Relaxed structures: Fm-3m ErAs(100) on Fm-3m Co2FeGa(100)

1 cell of ErAs(100) on 1 of Co2FeGa(100), with [01-1] along [011]; the film is strained by −1.5% and −1.5% in the plane and +0.6% along its normal. The learned potential PET-MAD placed the film on the substrate, for up to three pairs of terminations. DFT then relaxed up to 6 Å on each side of the interface, with the rest of the substrate held and the rest of the film rigid, and the same atoms of each slab alone.

The interface (5 As, 10 Co, 5 Er, 5 Fe and 5 Ga atoms), relaxed in r2SCAN+rVV10:
30
Lattice="3.9973 0 0 0 3.9973 0 0 0 40.32" pbc="T T F"
Ga 0 0 6.962
Fe 1.999 1.999 6.962
Co 1.999 0 8.375
Co 0 1.999 8.375
Fe 0 0 9.789
Ga 1.999 1.999 9.789
Co 1.999 0 11.202
Co 0 1.999 11.202
Ga 0 0 12.615
Fe 1.999 1.999 12.615
Co 1.999 0 14.028
Co 0 1.999 14.028
Fe 0 0 15.449
Ga 1.999 1.998 15.447
Co 0 1.998 16.874
Co 1.999 3.997 16.874
Fe 1.999 1.998 18.277
Ga 0 3.997 18.296
Co 0 1.998 19.699
Co 1.999 3.997 19.699
As 1.999 1.998 21.116
Er 0 3.997 21.676
As 3.996 0.001 24.476
Er 1.998 1.999 24.554
As 1.998 1.998 27.373
Er 3.997 3.997 27.373
As 3.994 0.002 30.271
Er 1.998 2.001 30.302
Er 3.995 0.004 33.116
As 1.997 2.002 33.273

The strained slab of Fm-3m ErAs(100) alone (5 As and 5 Er atoms), relaxed in r2SCAN+rVV10:
10
Lattice="3.9973 0 0 0 3.9973 0 0 0 25.6" pbc="T T F"
As 1.998 1.998 6.977
Er 0 3.997 7.145
Er 1.998 1.998 9.907
As 0 3.996 9.941
As 1.998 1.997 12.801
Er 0 3.996 12.801
As 3.995 0.001 15.698
Er 1.999 2 15.729
Er 3.995 0.003 18.543
As 1.998 2.001 18.701

The interface (5 As, 10 Co, 5 Er, 5 Fe and 5 Ga atoms), relaxed in r2SCAN+rVV10:
30
Lattice="3.9973 0 0 0 3.9973 0 0 0 40.32" pbc="T T F"
Co 1.999 0 6.841
Co 0 1.999 6.841
Fe 0 0 8.254
Ga 1.999 1.999 8.254
Co 1.999 0 9.667
Co 0 1.999 9.667
Ga 0 0 11.081
Fe 1.999 1.999 11.081
Co 1.999 0 12.494
Co 0 1.999 12.494
Fe 0 0 13.907
Ga 1.999 1.999 13.907
Co 1.999 0 15.334
Co 0 1.999 15.348
Ga 0 0 16.742
Fe 1.999 1.999 16.729
Co 1.998 0 18.165
Co 0 1.999 18.271
Fe 0 0 19.587
Ga 1.999 1.999 19.574
As 2.001 0.001 21.902
Er 0.002 1.999 22.096
Er 2.001 0.001 24.903
As 0.002 1.999 24.88
As 2.001 0.001 27.747
Er 0.002 1.999 27.747
As 0 2.001 30.645
Er 2.001 0.003 30.675
Er 0 2.004 33.489
As 2 0.005 33.647
